Relaxed surfaces of KXe34Cl (P-6m2)

Miller indices refer to the conventional cell with roughly a = 13.0 Å, c = 14.2 Å. A slab's termination, or an adsorbate's site, needn't be the most stable one. Unless it was free, the lattice is the bulk crystal's, which may come from another functional.

A (11-22) slab (3 Cl, 3 K and 102 Xe atoms), relaxed in r2SCAN+rVV10 with the first 66 atoms held:
108
Lattice="18.83 0 0 0 22.178 0 0 0 32.5927" pbc="T T F"
Xe 9.024 8.628 12.36
Xe 18.366 12.297 12.356
Xe 8.945 15.986 12.366
Xe 18.484 19.717 12.402
Xe 9.079 1.208 12.474
Xe 18.484 4.897 12.482
Xe 3.627 11.185 13.149
Xe 13.043 14.752 13.148
Xe 3.658 18.413 13.115
Xe 3.546 3.669 13.237
Xe 13.036 7.431 13.155
Xe 12.997 22.173 13.197
Xe 7.569 4.923 13.928
Xe 16.943 8.672 13.89
Xe 7.53 12.383 13.892
Xe 17.069 1.294 14.007
Xe 17.03 16.012 13.97
Xe 7.656 19.761 14.009
Xe 2.143 0.096 14.749
Xe 11.602 11.084 14.701
Xe 2.224 14.758 14.662
Xe 11.563 18.52 14.743
Xe 11.557 3.663 14.75
Xe 2.111 7.324 14.784
Xe 15.52 12.297 15.424
Xe 6.115 15.986 15.417
Xe 6.233 1.208 15.543
Xe 15.655 4.897 15.532
Xe 6.115 8.628 15.497
Xe 15.575 19.717 15.539
K 10.123 0 16.296
Cl 0.708 3.696 16.296
Xe 10.123 7.393 16.296
Xe 0.708 11.089 16.296
Xe 10.123 14.785 16.296
Xe 0.708 18.482 16.296
Xe 14.013 1.208 17.05
Xe 4.591 4.897 17.06
Xe 14.131 8.628 17.096
Xe 4.67 19.717 17.054
Xe 4.726 12.297 17.168
Xe 14.13 15.986 17.176
Xe 18.103 0.096 17.843
Xe 8.689 3.663 17.842
Xe 18.135 7.324 17.809
Xe 8.683 18.52 17.849
Xe 8.643 11.084 17.892
Xe 18.022 14.758 17.931
Xe 3.176 1.294 18.586
Xe 3.216 16.012 18.622
Xe 12.59 19.761 18.584
Xe 12.676 4.923 18.665
Xe 3.303 8.672 18.703
Xe 12.716 12.383 18.701
Xe 16.7 3.669 19.356
Xe 7.21 7.431 19.438
Xe 16.619 11.185 19.444
Xe 7.203 14.752 19.444
Xe 7.249 22.173 19.395
Xe 16.587 18.413 19.478
Xe 11.167 1.208 20.119
Xe 1.762 4.897 20.111
Xe 11.222 8.628 20.233
Xe 1.879 12.297 20.237
Xe 11.301 15.986 20.226
Xe 1.761 19.717 20.191
Xe 3.779 16.313 7.39
Xe 17.929 11.559 7.985
Xe 13.662 11.794 8.082
Xe 7.627 14.661 8.581
Xe 11.489 8.151 8.988
Xe 11.844 15.899 9.058
Xe 2.93 12.613 9.325
Xe 15.673 8.487 9.962
Xe 6.588 10.957 9.998
Xe 15.909 14.737 10.044
Xe 6.388 18.359 10.05
Xe 1.079 8.691 10.676
Xe 10.422 19.712 10.654
Xe 10.583 12.219 10.818
Xe 1.16 16.016 10.783
Xe 14.424 3.772 11.433
Xe 5.035 0.022 11.5
Xe 4.995 7.308 11.504
Xe 14.465 18.497 11.495
Cl 5.195 14.705 11.908
K 14.721 11.56 12.017
K 5.525 11.56 20.576
Cl 15.051 14.705 20.685
Xe 15.211 0.022 21.092
Xe 15.251 7.308 21.088
Xe 5.781 18.497 21.098
Xe 5.821 3.772 21.16
Xe 9.662 12.219 21.774
Xe 0.256 16.016 21.81
Xe 0.337 8.691 21.917
Xe 9.824 19.712 21.939
Xe 4.337 14.737 22.548
Xe 13.858 18.359 22.543
Xe 4.573 8.487 22.63
Xe 13.658 10.957 22.594
Xe 17.316 12.613 23.268
Xe 8.402 15.899 23.534
Xe 8.757 8.151 23.604
Xe 12.618 14.661 24.012
Xe 6.584 11.794 24.511
Xe 2.316 11.559 24.607
Xe 16.467 16.313 25.202

A (21-31) slab (3 Cl, 3 K and 102 Xe atoms), relaxed in r2SCAN+rVV10 with the first 70 atoms held:
108
Lattice="18.83 0 0 -2.9377 25.9585 0 0 0 32.1384" pbc="T T F"
K 10.123 8.489 12.365
Xe 2.856 17.136 12.405
Xe 9.777 14.508 12.486
Xe 2.594 23.176 12.456
Xe 17.069 5.866 12.557
Xe 6.577 1.199 12.979
Xe 10.831 18.556 13.033
Xe 6.233 7.291 13.135
Xe -0.727 9.846 13.112
Xe 10.361 24.557 13.109
Xe -1.051 15.941 13.213
Xe 14.476 2.665 13.702
Xe 7.249 11.293 13.684
Xe -0.024 19.944 13.732
Xe 2.553 0.038 13.817
Xe 14.013 8.654 13.779
Xe 6.868 17.344 13.826
Xe 7.88 21.462 14.33
Xe 10.469 1.357 14.412
Xe 3.546 4.154 14.376
Xe 15.184 12.733 14.37
Xe 3.176 10.006 14.513
Xe 14.793 18.714 14.474
Xe 11.557 5.526 15.016
Xe 4.29 14.178 15.047
Xe 15.892 22.801 15.039
Xe 11.167 11.428 15.09
Xe 18.484 2.947 15.163
Xe 3.883 20.078 15.168
Xe 5.074 24.198 15.623
Cl 0.708 6.91 15.707
Xe 7.569 4.245 15.804
Xe 0.372 13.005 15.835
Xe 12.266 15.538 15.801
Xe 11.884 21.55 15.813
Xe 8.689 8.322 16.337
K 1.416 16.977 16.375
Xe 12.979 25.624 16.415
Xe 15.655 5.706 16.467
Xe 1.07 22.996 16.497
Xe 8.362 14.354 16.567
Xe 5.061 1.086 17.044
Xe 16.7 9.688 16.99
Xe 4.591 7.087 17.119
Xe 16.356 15.78 17.146
Xe 9.396 18.335 17.123
Xe 9.072 24.43 17.224
Xe 13.036 2.474 17.742
Xe 5.769 11.154 17.712
Xe -1.458 19.782 17.694
Xe 12.676 8.527 17.827
Xe 5.306 17.142 17.79
Xe -1.839 25.832 17.837
Xe 2.111 3.992 18.341
Xe 1.762 9.846 18.423
Xe 13.669 12.643 18.386
Xe 6.477 21.222 18.381
Xe 9.024 1.244 18.484
Xe 13.299 18.494 18.523
Xe 10.123 5.331 19.049
Xe 2.85 14.015 19.027
Xe 2.46 19.917 19.101
Xe 14.413 22.666 19.057
Xe 16.943 2.608 19.178
Xe 9.777 11.436 19.174
Xe -0.695 6.728 19.633
Cl 10.831 15.398 19.717
Xe 6.115 4.08 19.824
Xe -1.138 12.733 19.815
Xe 10.495 21.494 19.846
Xe 8.371 24.969 7.162
Xe 11.686 9.125 7.299
Xe 4.685 23.371 8.64
Xe 8.075 1.505 8.987
Xe 8.193 7.575 9.316
Xe 8.608 11.773 9.327
Xe 8.36 17.54 9.642
Xe 5.097 4.363 10.226
Xe 9.066 21.902 10.183
Xe 4.711 10.145 10.314
Xe 11.959 1.605 10.474
Xe 12.611 6.304 10.627
Xe 12.392 11.223 11.006
Xe 5.71 14.362 10.95
Xe 5.368 20.285 11.207
Xe 13.343 21.788 11.65
Xe 1.716 13 11.677
Xe 2.125 7.053 11.77
Xe 9.081 4.456 11.877
Cl 6.524 24.399 12.133
K 11.652 25.12 19.641
Xe 0 16.799 20.389
Xe 6.951 14.212 20.537
Xe 14.074 5.476 20.644
Xe 8.014 18.208 21.04
Xe 15.192 9.578 21.157
Xe 14.702 15.639 21.173
Xe 8.314 24.808 21.343
Xe 15.999 19.84 21.829
Xe 15.558 25.72 21.913
Xe 11.043 8.315 21.97
Xe 14.455 1.583 22.38
Xe 12.234 12.488 22.399
Xe 10.386 2.944 22.479
Xe 11.938 18.554 22.523
Xe 12.249 23.309 23.083
Xe 9.49 15.32 23.755
Xe 9.139 25.723 25.482

A (11-21) slab (2 Cl, 2 K and 68 Xe atoms), relaxed in r2SCAN+rVV10 with the first 47 atoms held:
72
Lattice="18.83 0 0 5.7693 17.9244 0 0 0 31.8926" pbc="T T F"
Xe 6.233 6.037 12.098
Xe 20.591 11.958 12.09
Xe 3.546 2.702 12.604
Xe 18.103 8.532 12.647
Xe 14.013 7.22 13.03
Xe 18.484 1.349 13.102
Xe 9.777 13.215 13.079
Xe 11.557 3.895 13.536
Xe 7.249 9.814 13.527
Xe 21.686 15.795 13.588
Xe 7.569 2.47 14.017
Xe 3.176 8.374 14.047
Xe 17.779 14.45 14.109
Cl 19.538 5.089 14.518
Xe 15.184 11.064 14.518
Xe 10.831 17.039 14.518
Xe 11.167 9.632 14.928
Xe 15.655 3.746 14.99
Xe 6.868 15.68 15.02
Xe 8.689 6.325 15.449
Xe 13.036 0.311 15.51
Xe 4.29 12.321 15.501
Xe 4.591 4.947 15.935
Xe 19.202 11.002 16.007
Xe 14.793 16.87 15.957
Xe 2.111 1.657 16.433
Xe 16.7 7.51 16.39
Xe 12.266 13.478 16.541
Xe 16.943 0.12 16.939
Xe 12.676 6.191 16.947
Xe 8.362 12.153 17.023
Xe 10.123 2.803 17.423
Xe 5.769 8.777 17.423
K 20.246 14.752 17.423
Xe 20.592 7.343 17.822
Xe 6.115 1.41 17.898
Xe 16.356 13.413 17.906
Xe 18.135 4.034 18.304
Xe 13.669 10.078 18.413
Xe 9.396 15.908 18.455
Xe 5.306 14.597 18.838
Xe 14.131 2.667 18.888
Xe 9.777 8.725 18.91
Xe 21.68 11.271 19.344
Xe 17.372 17.19 19.335
Xe 17.692 9.846 19.825
Xe 13.299 15.75 19.856
Xe 11.722 9.457 6.629
Xe 8.835 12.334 8.863
Xe 8.657 8.036 9.328
Xe 12.489 5.925 9.447
Xe 4.682 9.524 10.005
Xe 8.995 3.581 10.061
Xe 2.104 6.077 10.699
Xe 12.046 10.241 10.87
Xe 8.345 16.721 10.935
Xe 16.939 4.786 11.128
Xe 14.333 1.363 11.479
Xe 5.729 13.392 11.57
K 10.33 7.219 12.482
Cl 10.947 12.348 19.674
Xe 0.808 0.491 20.484
Xe 15.149 6.538 20.48
Xe 21.328 17.009 20.788
Xe 11.074 5.177 20.96
Xe 7.274 11.454 20.972
Xe 18.818 13.686 21.306
Xe 14.559 12.31 21.822
Xe 9.926 14.646 22.544
Xe 11.146 9.858 22.686
Xe 5.547 14.856 23.096
Xe 8.006 11.773 25.23

A (30-32) slab (4 Cl, 4 K and 136 Xe atoms), relaxed in r2SCAN+rVV10 with the first 72 atoms held:
144
Lattice="12.8045 0 0 0 46.9828 0 0 0 32.4082" pbc="T T F"
Xe 2.08 24.148 14.242
Xe 10.724 24.148 14.242
Xe 4.309 31.973 14.247
Xe 8.495 31.973 14.247
Xe 0 0.746 14.319
Xe 4.322 0.806 14.322
Xe 8.483 0.806 14.322
Xe 6.402 8.443 14.324
Xe 2.093 8.635 14.329
Xe 10.712 8.635 14.329
Xe 0 16.278 14.31
Xe 4.263 16.403 14.326
Xe 8.541 16.403 14.326
Xe 6.402 24.183 14.29
Xe 2.139 39.84 14.297
Xe 10.665 39.84 14.297
Xe 0 32.084 14.404
Xe 6.402 39.923 14.393
Xe 2.229 4.353 14.829
Xe 10.575 4.353 14.829
Xe 4.227 12.174 14.848
Xe 8.578 12.174 14.848
Xe 2.063 20.034 14.792
Xe 10.741 20.034 14.792
Xe 4.294 27.848 14.823
Xe 8.511 27.848 14.823
Cl 6.402 4.341 14.852
K 0 12.171 14.852
Xe 6.402 20.002 14.852
Xe 0 27.832 14.852
Xe 2.11 35.618 14.937
Xe 10.695 35.618 14.937
Xe 6.402 35.663 14.852
Xe 0 43.493 14.852
Xe 4.284 43.475 14.887
Xe 8.52 43.475 14.887
Xe 4.322 6.742 17.501
Xe 8.483 6.742 17.501
Xe 0 6.777 17.548
Xe 2.093 14.567 17.506
Xe 10.712 14.567 17.506
Xe 4.263 22.434 17.556
Xe 8.541 22.434 17.556
Xe 6.402 30.323 17.578
Xe 2.08 30.383 17.581
Xe 10.724 30.383 17.581
Xe 0 38.02 17.582
Xe 4.309 38.212 17.588
Xe 8.495 38.212 17.588
Xe 6.402 45.855 17.569
Xe 2.139 45.98 17.585
Xe 10.665 45.98 17.585
Xe 6.402 14.678 17.662
Xe 0 22.517 17.651
Xe 0 2.596 18.111
Xe 4.339 2.628 18.05
Xe 8.466 2.628 18.05
Xe 2.109 10.442 18.082
Xe 6.402 10.426 18.111
Xe 10.696 10.442 18.082
Xe 0 18.257 18.111
Xe 2.118 26.069 18.145
Xe 6.402 26.087 18.111
Xe 10.686 26.069 18.145
Cl 0 33.918 18.111
Xe 4.173 33.931 18.087
Xe 8.631 33.931 18.087
K 6.402 41.748 18.111
Xe 2.176 41.751 18.106
Xe 10.629 41.751 18.106
Xe 4.292 18.212 18.195
Xe 8.512 18.212 18.195
Xe 4.051 31.585 7.148
Xe 8.753 31.585 7.148
Xe 0 19.58 7.524
Xe 2.223 27.435 7.488
Xe 10.582 27.435 7.488
Xe 6.402 23.539 8.098
Xe 6.402 28.201 8.335
Xe 0 31.112 8.321
Xe 2.06 23.214 8.435
Xe 10.744 23.214 8.435
Xe 6.402 31.946 10.633
Xe 4.27 10.159 10.913
Xe 8.535 10.159 10.913
Xe 6.402 18.065 10.88
Xe 2.302 33.794 10.9
Xe 10.503 33.794 10.9
Xe 6.402 2.328 10.987
Xe 0 10.252 11.043
Xe 2.069 18.173 10.993
Xe 10.735 18.173 10.993
Xe 4.242 25.743 11.023
Xe 8.563 25.743 11.023
Xe 0 25.982 10.984
Xe 2.679 29.561 11.236
Xe 10.125 29.561 11.236
Xe 0 5.983 11.5
Xe 6.402 13.864 11.508
Xe 0 37.39 11.481
Xe 2.108 13.85 11.636
Xe 10.696 13.85 11.636
Xe 4.217 21.67 11.586
Xe 8.587 21.67 11.586
Xe 4.315 5.943 11.66
Xe 8.49 5.943 11.66
Cl 0 22.136 11.782
K 6.402 28.489 11.985
Xe 2.156 20.633 20.846
Xe 10.648 20.633 20.846
Xe 2.087 36.372 20.793
Xe 10.717 36.372 20.793
Xe 4.319 12.957 20.882
Xe 8.485 12.957 20.882
Xe 6.402 20.743 20.855
Xe 0 28.436 20.937
Xe 4.27 28.592 20.899
Xe 8.535 28.592 20.899
Xe 6.402 36.386 20.894
Xe 4.279 44.266 20.863
Xe 8.526 44.266 20.863
Xe 0 12.849 21.005
Cl 6.402 16.952 21.248
K 0 23.446 21.216
Xe 2.241 16.508 21.363
Xe 10.563 16.508 21.363
Xe 4.126 24.361 21.377
Xe 8.679 24.361 21.377
Xe 2.066 32.234 21.362
Xe 10.739 32.234 21.362
Xe 4.321 40.087 21.351
Xe 8.483 40.087 21.351
Xe 6.402 32.239 21.49
Xe 0 40.153 21.482
Xe 4.337 18.991 24.062
Xe 8.468 18.991 24.062
Xe 0 18.823 24.216
Xe 2.192 26.919 24.324
Xe 10.613 26.919 24.324
Xe 2.064 22.626 24.566
Xe 10.741 22.626 24.566
Xe 4.28 14.829 24.68
Xe 8.524 14.829 24.68
Xe 6.402 22.813 24.725

A (11-20) slab (2 Cl, 2 K and 68 Xe atoms), relaxed in r2SCAN+rVV10 with the first 48 atoms held:
72
Lattice="13.8063 0 0 0 22.178 0 0 0 30.4155" pbc="T T F"
Xe 3.536 1.294 12.007
Xe 10.27 1.294 12.007
Xe 0 3.696 12.007
Cl 6.903 3.696 12.007
Xe 3.364 8.672 12.007
Xe 10.442 8.672 12.007
K 0 11.089 12.007
Xe 6.903 11.089 12.007
Xe 3.483 16.012 12.007
Xe 10.324 16.012 12.007
Xe 0 18.482 12.007
Xe 6.903 18.482 12.007
Xe 6.903 0.096 14.116
Xe 3.536 4.897 14.087
Xe 10.27 4.897 14.087
Xe 6.903 7.324 14.07
Xe 0 7.431 14.125
Xe 3.364 12.297 14.099
Xe 10.442 12.297 14.099
Xe 0 14.752 14.115
Xe 3.483 19.717 14.146
Xe 10.324 19.717 14.146
Xe 6.903 14.758 14.236
Xe 0 22.173 14.182
Xe 6.903 3.669 16.18
Xe 0 11.084 16.233
Xe 3.364 1.208 16.316
Xe 10.442 1.208 16.316
Xe 0 3.663 16.3
Xe 3.483 8.628 16.27
Xe 10.324 8.628 16.27
Xe 6.903 11.185 16.299
Xe 3.536 15.986 16.328
Xe 10.27 15.986 16.328
Xe 6.903 18.413 16.346
Xe 0 18.52 16.291
K 0 0 18.409
Xe 6.903 0 18.409
Xe 3.483 4.923 18.409
Xe 10.324 4.923 18.409
Xe 0 7.393 18.409
Xe 6.903 7.393 18.409
Xe 3.536 12.383 18.409
Xe 10.27 12.383 18.409
Xe 0 14.785 18.409
Cl 6.903 14.785 18.409
Xe 3.364 19.761 18.409
Xe 10.442 19.761 18.409
Xe 0 11.644 6.615
Xe 6.903 3.686 7.765
Xe 0 15.369 9.26
Xe 0 8.268 9.567
Xe 3.384 19.722 9.707
Xe 10.422 19.722 9.707
Xe 6.903 0.088 9.861
Xe 3.445 4.977 9.858
Xe 10.361 4.977 9.858
Xe 6.903 7.33 9.914
Xe 2.787 12.219 9.866
Xe 11.02 12.219 9.866
Xe 2.787 1.13 20.549
Xe 11.02 1.13 20.549
Xe 6.903 18.419 20.502
Xe 6.903 11.177 20.555
Xe 3.445 16.066 20.557
Xe 10.361 16.066 20.557
Xe 3.384 8.633 20.708
Xe 10.422 8.633 20.708
Xe 0 19.357 20.849
Xe 0 4.28 21.155
Xe 6.903 14.775 22.651
Xe 0 0.555 23.8

A (10-11) slab (2 Cl, 2 K and 68 Xe atoms), relaxed in r2SCAN+rVV10 with the first 39 atoms held:
72
Lattice="12.8045 0 0 6.4022 17.7082 0 0 0 32.8512" pbc="T T F"
Xe 6.402 7.197 12.171
Xe 10.712 7.385 12.212
Xe 14.897 7.385 12.212
Xe 4.227 10.768 13.373
Xe 8.578 10.768 13.373
K 12.804 10.764 13.377
Xe 12.804 14.9 13.6
Xe 8.541 15.021 13.639
Xe 17.068 15.021 13.639
Xe 4.339 0.796 14.764
Xe 8.466 0.796 14.764
Xe 12.804 0.753 14.818
Xe 4.322 4.94 14.981
Xe 8.483 4.94 14.981
Xe 12.804 4.966 15.034
Xe 10.696 8.47 16.233
Xe 14.913 8.47 16.233
Xe 6.402 8.449 16.259
Xe 10.712 12.631 16.426
Xe 14.897 12.631 16.426
Xe 6.402 12.711 16.6
Xe 12.804 16.146 17.7
Xe 8.512 16.086 17.774
Xe 17.097 16.086 17.774
Xe 2.139 2.646 17.923
Xe 10.665 2.646 17.923
Xe 6.402 2.71 18.032
Xe 12.804 6.135 19.141
Xe 4.284 6.111 19.171
Xe 8.52 6.111 19.171
Xe 12.804 10.397 19.396
Xe 4.322 10.454 19.41
Xe 8.483 10.454 19.41
Cl 6.402 13.832 20.581
Xe 10.575 13.848 20.561
Xe 15.033 13.848 20.561
Xe 12.804 0.253 20.817
Xe 4.309 0.441 20.858
Xe 8.495 0.441 20.858
Xe 10.716 1.801 7.63
Xe 6.357 1.783 7.662
Xe 12.806 5.348 8.976
Xe 4.309 5.189 9.144
Xe 8.47 5.189 9.146
Xe 4.267 9.499 9.139
Xe 8.539 9.498 9.138
Xe 12.805 9.61 9.318
Xe 6.402 13.049 10.398
Xe 10.692 13.025 10.53
Xe 14.918 13.027 10.529
Xe 6.422 17.305 10.643
Xe 10.734 17.399 10.733
Xe 14.874 17.399 10.724
Xe 2.195 3.067 11.944
Xe 10.606 3.062 11.929
Cl 6.404 3.164 12.284
K 6.227 3.572 21.411
Xe 10.718 3.773 22.109
Xe 2.302 3.887 22.054
Xe 6.283 8.112 22.22
Xe 10.542 8.036 22.427
Xe 14.845 8.078 22.375
Xe 8.34 11.659 23.431
Xe 4.192 11.551 23.512
Xe 12.676 11.559 23.587
Xe 17.298 15.641 23.608
Xe 8.652 15.807 23.701
Xe 12.923 15.751 23.777
Xe 7.559 5.099 24.618
Xe 4.763 1.84 24.768
Xe 13.15 1.617 25.058
Xe 8.943 1.225 25.284

A (11-23) slab (3 Cl, 3 K and 102 Xe atoms), relaxed in r2SCAN+rVV10 with the first 69 atoms held:
108
Lattice="22.178 0 0 11.089 23.654 0 0 0 31.2912" pbc="T T F"
Xe 13.55 0.296 12.073
Xe 6.192 0.375 12.082
Xe 3.765 5.705 12.397
Xe 10.993 5.742 12.37
Xe 6.166 11.224 12.642
Xe 20.884 11.193 12.599
Xe 13.505 11.293 12.738
Xe 11.094 16.689 13.003
Xe 18.515 16.743 12.964
Xe 25.836 16.736 12.97
Xe 20.97 22.118 13.244
Xe 13.55 22.225 13.313
Xe 28.369 22.209 13.39
Cl 7.393 4.029 13.602
Xe 14.785 4.029 13.602
Xe 22.178 4.029 13.602
Xe 17.281 9.504 13.813
Xe 24.639 9.487 13.891
Xe 9.881 9.594 13.96
Xe 7.426 14.969 14.239
Xe 14.747 14.977 14.234
Xe 22.183 15.023 14.2
Xe 24.594 20.419 14.465
Xe 9.795 20.52 14.605
Xe 17.255 20.488 14.561
Xe 10.993 2.316 14.833
Xe 3.765 2.354 14.806
Xe 18.509 2.219 14.903
Xe 6.192 7.684 15.121
Xe 13.55 7.763 15.131
Xe 20.97 7.794 15.254
K 11.089 13.257 15.47
Xe 18.482 13.257 15.47
Xe 25.874 13.257 15.47
Xe 20.97 18.72 15.687
Xe 13.55 18.751 15.81
Xe 28.369 18.83 15.819
Xe 7.42 0.641 16.038
Xe 14.854 0.506 16.134
Xe 22.082 0.544 16.107
Xe 9.795 5.994 16.336
Xe 17.255 6.026 16.379
Xe 24.594 6.095 16.475
Xe 7.426 11.545 16.701
Xe 14.747 11.537 16.706
Xe 22.183 11.49 16.74
Xe 9.881 16.92 16.98
Xe 24.639 17.026 17.049
Xe 17.281 17.01 17.127
Xe 14.785 22.485 17.339
Xe 22.178 22.485 17.339
Cl 29.571 22.485 17.339
Xe 6.192 4.305 17.55
Xe 13.55 4.289 17.628
Xe 20.97 4.395 17.697
Xe 11.094 9.825 17.937
Xe 18.515 9.771 17.976
Xe 25.836 9.778 17.971
Xe 13.505 15.221 18.202
Xe 20.884 15.321 18.342
Xe 28.344 15.29 18.298
Xe 25.943 20.809 18.543
Xe 18.509 20.675 18.64
Xe 10.993 20.771 18.57
Xe 17.281 2.485 18.858
Xe 2.461 2.564 18.868
Xe 7.393 8.058 19.207
Xe 14.785 8.058 19.207
K 22.178 8.058 19.207
Xe 17.315 16.435 8.643
Xe 26.658 16.166 8.828
Xe 22.524 18.019 8.833
Xe 22.214 22.23 9.009
Xe 6.066 3.706 9.498
Xe 13.491 14.725 9.944
Xe 20.881 14.463 10.031
Xe 18.814 20.052 10.406
Xe 25.776 20.188 10.437
Xe 9.731 2.128 10.857
Xe 7.423 7.387 11.115
Xe 24.694 12.957 11.242
Xe 17.157 12.955 11.288
Xe 9.84 12.968 11.389
Xe 29.566 18.401 11.583
Xe 14.82 18.5 11.607
K 22.136 18.898 12.398
Xe 17.256 13.435 19.526
Xe 9.876 13.521 19.476
Xe 24.66 13.642 19.555
Xe 29.599 19.167 19.792
Xe 14.877 19.012 19.935
Xe 22.072 19.008 19.925
Xe 20.775 0.663 20.069
Xe 18.69 6.381 20.475
Xe 3.111 6.486 20.6
Cl 18.449 16.747 20.598
Xe 21.102 11.665 20.751
Xe 13.542 11.803 20.957
Xe 11.073 17.275 21.173
Xe 25.919 17.415 21.245
Xe 28.176 22.799 21.484
Xe 22.034 4.127 21.971
Xe 17.364 10.009 22.222
Xe 25.212 10.469 22.258
Xe 14.954 15.635 22.316
Xe 22.084 15.615 22.374
Xe 21.667 8.182 22.949
Xe 18.537 13.9 23.55

A (10-12) slab (2 Cl, 2 K and 68 Xe atoms), relaxed in r2SCAN+rVV10 with the first 30 atoms held:
72
Lattice="12.8045 0 0 0 26.1242 0 0 0 27.2807" pbc="T T F"
Xe 2.229 0.533 11.673
Cl 6.402 0.51 11.687
Xe 10.575 0.533 11.673
Xe 0 13.572 11.687
Xe 4.294 13.601 11.669
Xe 8.511 13.601 11.669
Xe 4.309 17.463 13.228
Xe 8.495 17.463 13.228
Xe 6.402 4.329 13.276
Xe 2.093 4.493 13.376
Xe 10.712 4.493 13.376
Xe 0 17.481 13.419
Xe 6.402 10.434 13.64
Xe 0 23.497 13.64
Xe 4.339 23.555 13.604
Xe 8.466 23.555 13.604
Xe 2.118 10.402 13.661
Xe 10.686 10.402 13.661
Xe 0 1.277 15.239
Xe 4.322 1.27 15.18
Xe 8.483 1.27 15.18
Xe 2.08 14.422 15.324
Xe 6.402 14.372 15.292
Xe 10.724 14.422 15.324
K 0 7.296 15.594
Xe 4.227 7.301 15.591
Xe 8.578 7.301 15.591
Xe 2.11 20.277 15.644
Xe 10.695 20.277 15.644
Xe 6.402 20.359 15.594
Xe 6.402 6.658 7.535
Xe 4.319 19.81 7.801
Xe 8.485 19.81 7.801
Xe 2.139 10.696 9.241
Xe 6.402 10.707 9.228
Xe 10.666 10.696 9.241
Xe 0 23.803 9.239
Xe 4.344 24.019 9.308
Xe 8.46 24.019 9.308
Xe 0 3.653 9.625
Xe 2.199 16.651 9.625
Xe 10.606 16.651 9.625
Xe 4.342 3.41 9.676
Xe 8.463 3.41 9.676
K 6.402 17.663 10.377
Xe 4.272 7.487 11.233
Xe 8.533 7.487 11.233
Xe 2.14 20.65 11.33
Xe 10.665 20.65 11.33
Xe 0 7.563 11.407
Xe 6.402 20.936 11.364
Cl 0 16.89 17.046
Xe 0 11.154 17.197
Xe 4.271 11.289 17.327
Xe 8.533 11.289 17.327
Xe 2.128 24.235 17.325
Xe 10.677 24.235 17.325
Xe 6.402 24.333 17.38
Xe 2.086 4.216 17.541
Xe 10.719 4.216 17.541
Xe 4.159 17.248 17.59
Xe 8.646 17.248 17.59
Xe 6.402 4.1 17.657
Xe 2.093 8.08 19.187
Xe 10.712 8.08 19.187
Xe 6.402 8.079 19.34
Xe 0 20.102 19.321
Xe 4.242 21.12 19.396
Xe 8.562 21.12 19.396
Xe 2.061 14.234 19.554
Xe 10.744 14.234 19.554
Xe 0 1.075 19.68

A (21-30) slab (3 Cl, 3 K and 102 Xe atoms), relaxed in r2SCAN+rVV10 with the first 71 atoms held:
108
Lattice="13.8063 0 0 0 33.8774 0 0 0 32.8272" pbc="T T F"
K 0 12.099 12.013
Xe 6.903 12.099 12.013
Xe 0 23.394 12.055
Xe 3.364 9.726 12.47
Xe 10.442 9.726 12.47
Xe 3.483 20.975 12.483
Xe 10.324 20.975 12.483
Xe 6.903 27.38 13.322
Xe 0 4.84 13.41
Cl 6.903 4.84 13.41
Xe 0 16.095 13.391
Xe 0 27.397 13.441
Xe 6.903 16.124 13.508
Xe 3.364 13.681 13.84
Xe 10.442 13.681 13.84
Xe 3.536 2.481 13.864
Xe 10.27 2.481 13.864
Xe 3.364 24.989 13.921
Xe 10.442 24.989 13.921
Xe 6.903 8.792 14.751
Xe 0 8.908 14.784
Xe 0 20.206 14.816
Xe 0 31.458 14.807
Xe 6.903 31.458 14.807
Xe 6.903 20.111 14.89
Xe 3.536 6.412 15.226
Xe 10.27 6.412 15.226
Xe 3.536 17.725 15.331
Xe 10.27 17.725 15.331
Xe 3.483 29.032 15.274
Xe 10.324 29.032 15.274
Xe 0 1.616 16.246
Xe 6.903 1.703 16.162
Xe 0 12.892 16.165
Xe 6.903 13.004 16.21
K 0 24.198 16.204
Xe 6.903 24.198 16.204
Xe 3.483 10.488 16.665
Xe 10.324 10.488 16.665
Xe 3.364 21.825 16.661
Xe 10.442 21.825 16.661
Xe 3.483 33.075 16.674
Xe 10.324 33.075 16.674
Xe 6.903 5.602 17.513
Xe 0 5.618 17.633
Xe 0 16.939 17.601
Cl 6.903 16.939 17.601
Xe 0 28.194 17.583
Xe 6.903 28.223 17.7
Xe 3.364 25.78 18.031
Xe 10.442 25.78 18.031
Xe 3.364 3.211 18.112
Xe 10.442 3.211 18.112
Xe 3.536 14.58 18.055
Xe 10.27 14.58 18.055
Xe 6.903 20.891 18.942
Xe 0 9.679 18.999
Xe 6.903 9.679 18.999
Xe 0 21.007 18.975
Xe 0 32.305 19.007
Xe 6.903 32.21 19.081
Xe 3.536 18.511 19.417
Xe 10.27 18.511 19.417
Xe 3.483 7.254 19.465
Xe 10.324 7.254 19.465
Xe 3.536 29.824 19.523
Xe 10.27 29.824 19.523
K 0 2.42 20.396
Xe 6.903 2.42 20.396
Xe 0 24.992 20.356
Xe 6.903 25.103 20.401
Xe 0 11.229 7.613
Xe 6.903 11.226 7.7
Xe 3.478 8.692 8.13
Xe 10.328 8.692 8.13
Xe 6.903 15.286 9.083
Xe 0 15.217 9.25
Xe 3.364 12.793 9.678
Xe 10.442 12.793 9.678
Xe 0 19.387 10.467
Xe 6.903 19.376 10.478
Xe 0 8.182 10.596
Xe 6.903 7.973 10.697
Xe 3.479 16.923 11.05
Xe 10.327 16.923 11.05
Xe 3.599 5.554 11.082
Xe 10.207 5.554 11.082
Xe 6.903 23.422 11.892
Xe 3.404 0.003 20.864
Xe 10.402 0.003 20.864
Xe 3.487 22.543 20.994
Xe 10.319 22.543 20.994
Cl 6.903 29.229 21.382
Xe 0 6.364 21.798
Xe 6.903 6.468 21.908
Xe 0 29.078 21.864
Xe 3.32 3.902 22.296
Xe 10.486 3.902 22.296
Xe 3.609 26.675 22.317
Xe 10.197 26.675 22.317
Xe 0 33.339 23.141
Xe 6.903 32.997 23.161
Xe 3.598 30.602 23.688
Xe 10.209 30.602 23.688
Xe 6.903 3.243 24.714
Xe 0 3.363 24.932
Xe 3.474 0.735 25.296
Xe 10.332 0.735 25.296
